Relaxed structures from a DFT study of these cases:
- Zn in place of one Si atom in the top plane of the Si-terminated NiSi2(111) surface
- Zn in place of one Si atom 1.4 Å below the Si-terminated NiSi2(111) surface
- Zn in place of one Si atom 3.0 Å below the Si-terminated NiSi2(111) surface
- Zn in place of one Si atom 4.6 Å below the Si-terminated NiSi2(111) surface

They can include metastable forms, forms that only their symmetry keeps from distorting, and reference structures, such as a clean host or a free molecule. Many lattices were held, and may come from another functional. Learned potentials proposed many of the starting structures, and made any amorphous part.

A slab (16 Ni, 31 Si and 1 Zn atoms), relaxed in rev-vdW-DF2 with the first 16 atoms held:
48
Lattice="7.6835 0 0 -3.8417 6.6541 0 0 0 24.5" pbc="T T F"
Si 0 2.218 5.5
Si 3.842 2.218 5.5
Si -1.921 5.545 5.5
Si 1.921 5.545 5.5
Ni 1.921 1.109 6.284
Ni 5.763 1.109 6.284
Ni 0 4.436 6.284
Ni 3.842 4.436 6.284
Si 0 0 7.068
Si 3.842 0 7.068
Si -1.921 3.327 7.068
Si 1.921 3.327 7.068
Si 1.921 1.109 8.637
Si 5.763 1.109 8.637
Si 0 4.436 8.637
Si 3.842 4.436 8.637
Ni 0 0 9.425
Ni -1.918 3.329 9.416
Ni 1.918 3.329 9.416
Ni 0 6.65 9.416
Si 0 2.219 10.229
Si 3.842 2.218 10.211
Si -1.92 5.545 10.228
Si 1.92 5.545 10.228
Si 0 0 11.799
Si -1.915 3.331 11.785
Si 1.914 3.331 11.785
Si 0 6.646 11.785
Ni 3.841 2.218 12.541
Ni -0.001 2.221 12.581
Ni -1.919 5.544 12.58
Ni 1.918 5.544 12.58
Si 1.919 1.108 13.36
Si 5.764 1.108 13.361
Si 0 4.436 13.379
Si 3.841 4.438 13.36
Si 3.842 2.218 14.903
Si 0 2.216 14.996
Si -1.922 5.547 14.995
Si 1.923 5.547 14.995
Ni 1.978 1.143 15.649
Ni 5.705 1.142 15.649
Ni 3.842 4.37 15.648
Ni 0 4.436 15.679
Si -1.917 3.329 16.415
Si 1.918 3.329 16.415
Si 0 6.65 16.415
Zn 0 0 16.464

A slab (16 Ni, 31 Si and 1 Zn atoms), relaxed in rev-vdW-DF2 with the first 16 atoms held:
48
Lattice="7.6835 0 0 -3.8417 6.6541 0 0 0 24.5" pbc="T T F"
Si 0 2.218 5.5
Si 3.842 2.218 5.5
Si -1.921 5.545 5.5
Si 1.921 5.545 5.5
Ni 1.921 1.109 6.284
Ni 5.763 1.109 6.284
Ni 0 4.436 6.284
Ni 3.842 4.436 6.284
Si 0 0 7.068
Si 3.842 0 7.068
Si -1.921 3.327 7.068
Si 1.921 3.327 7.068
Si 1.921 1.109 8.637
Si 5.763 1.109 8.637
Si 0 4.436 8.637
Si 3.842 4.436 8.637
Ni 0.01 0.006 9.412
Ni 3.832 0.006 9.412
Ni -1.921 3.327 9.431
Ni 1.921 3.315 9.412
Si -0.002 2.219 10.246
Si 3.844 2.219 10.246
Si -1.921 5.543 10.246
Si 1.921 5.545 10.179
Si 0.004 0.002 11.786
Si 3.838 0.002 11.786
Si -1.921 3.327 11.819
Si 1.921 3.323 11.786
Ni 1.921 5.545 12.457
Ni -0.002 2.22 12.6
Ni 3.844 2.219 12.6
Ni -1.921 5.542 12.6
Si 1.921 1.109 13.374
Si 5.763 1.077 13.408
Si 0.028 4.452 13.408
Si 3.814 4.452 13.407
Zn 1.922 5.545 14.914
Si -0.004 2.22 14.982
Si 3.847 2.22 14.982
Si -1.92 5.54 14.982
Ni 1.922 1.109 15.686
Ni 5.763 1.171 15.746
Ni -0.053 4.405 15.746
Ni 3.896 4.405 15.746
Si 1.922 3.335 16.377
Si 0.008 6.65 16.378
Si 3.835 6.65 16.377
Si -1.92 3.327 16.497

A slab (16 Ni, 31 Si and 1 Zn atoms), relaxed in rev-vdW-DF2 with the first 16 atoms held:
48
Lattice="7.6835 0 0 -3.8417 6.6541 0 0 0 24.5" pbc="T T F"
Si 0 2.218 5.5
Si 3.842 2.218 5.5
Si -1.921 5.545 5.5
Si 1.921 5.545 5.5
Ni 1.921 1.109 6.284
Ni 5.763 1.109 6.284
Ni 0 4.436 6.284
Ni 3.842 4.436 6.284
Si 0 0 7.068
Si 3.842 0 7.068
Si -1.921 3.327 7.068
Si 1.921 3.327 7.068
Si 1.921 1.109 8.637
Si 5.763 1.109 8.637
Si 0 4.436 8.637
Si 3.842 4.436 8.637
Ni 0 0 9.384
Ni 3.842 0.005 9.426
Ni 1.925 3.325 9.425
Ni 5.759 3.325 9.425
Si 0 2.213 10.22
Si -1.925 5.547 10.221
Si 1.925 5.547 10.221
Si 3.842 2.218 10.252
Si 0 0 11.732
Si -1.901 3.338 11.81
Si 1.901 3.338 11.81
Si 0 6.63 11.811
Ni 0 2.143 12.54
Ni -1.986 5.582 12.54
Ni 1.986 5.582 12.54
Ni 3.842 2.217 12.588
Si 1.914 1.105 13.35
Si 5.769 1.105 13.35
Zn 0 4.435 13.364
Si 3.842 4.443 13.35
Si -0.001 2.236 14.924
Si -1.906 5.536 14.925
Si 1.904 5.536 14.925
Si 3.841 2.218 14.956
Ni 1.922 1.11 15.667
Ni 5.761 1.11 15.667
Ni 3.841 4.435 15.667
Ni -0.001 4.436 15.81
Si -0.001 0 16.368
Si 3.841 0.005 16.403
Si 1.925 3.324 16.404
Si 5.757 3.324 16.404

A slab (16 Ni, 31 Si and 1 Zn atoms), relaxed in rev-vdW-DF2 with the first 16 atoms held:
48
Lattice="7.6835 0 0 -3.8417 6.6541 0 0 0 24.5" pbc="T T F"
Si 0 2.218 5.5
Si 3.842 2.218 5.5
Si -1.921 5.545 5.5
Si 1.921 5.545 5.5
Ni 1.921 1.109 6.284
Ni 5.763 1.109 6.284
Ni 0 4.436 6.284
Ni 3.842 4.436 6.284
Si 0 0 7.068
Si 3.842 0 7.068
Si -1.921 3.327 7.068
Si 1.921 3.327 7.068
Si 1.921 1.109 8.637
Si 5.763 1.109 8.637
Si 0 4.436 8.637
Si 3.842 4.436 8.637
Ni 0 0 9.349
Ni -1.917 3.329 9.42
Ni 1.917 3.329 9.42
Ni 0 6.65 9.42
Si 3.842 2.218 10.219
Si 0 2.197 10.253
Si -1.939 5.555 10.253
Si 1.939 5.555 10.253
Zn 0 0 11.792
Si -1.915 3.33 11.783
Si 1.915 3.33 11.783
Si 0 6.647 11.783
Ni 3.842 2.218 12.559
Ni 0 2.3 12.616
Ni -1.85 5.504 12.616
Ni 1.85 5.504 12.616
Si 1.901 1.097 13.316
Si 5.783 1.097 13.316
Si 3.842 4.459 13.316
Si 0 4.436 13.435
Si 3.841 2.218 14.913
Si 0 2.236 14.962
Si -1.905 5.536 14.962
Si 1.905 5.536 14.962
Ni 1.925 1.111 15.65
Ni 5.758 1.111 15.65
Ni 3.842 4.43 15.65
Ni 0 4.436 15.769
Si 0 0 16.362
Si 3.842 0.019 16.409
Si 1.937 3.317 16.409
Si 5.746 3.317 16.41
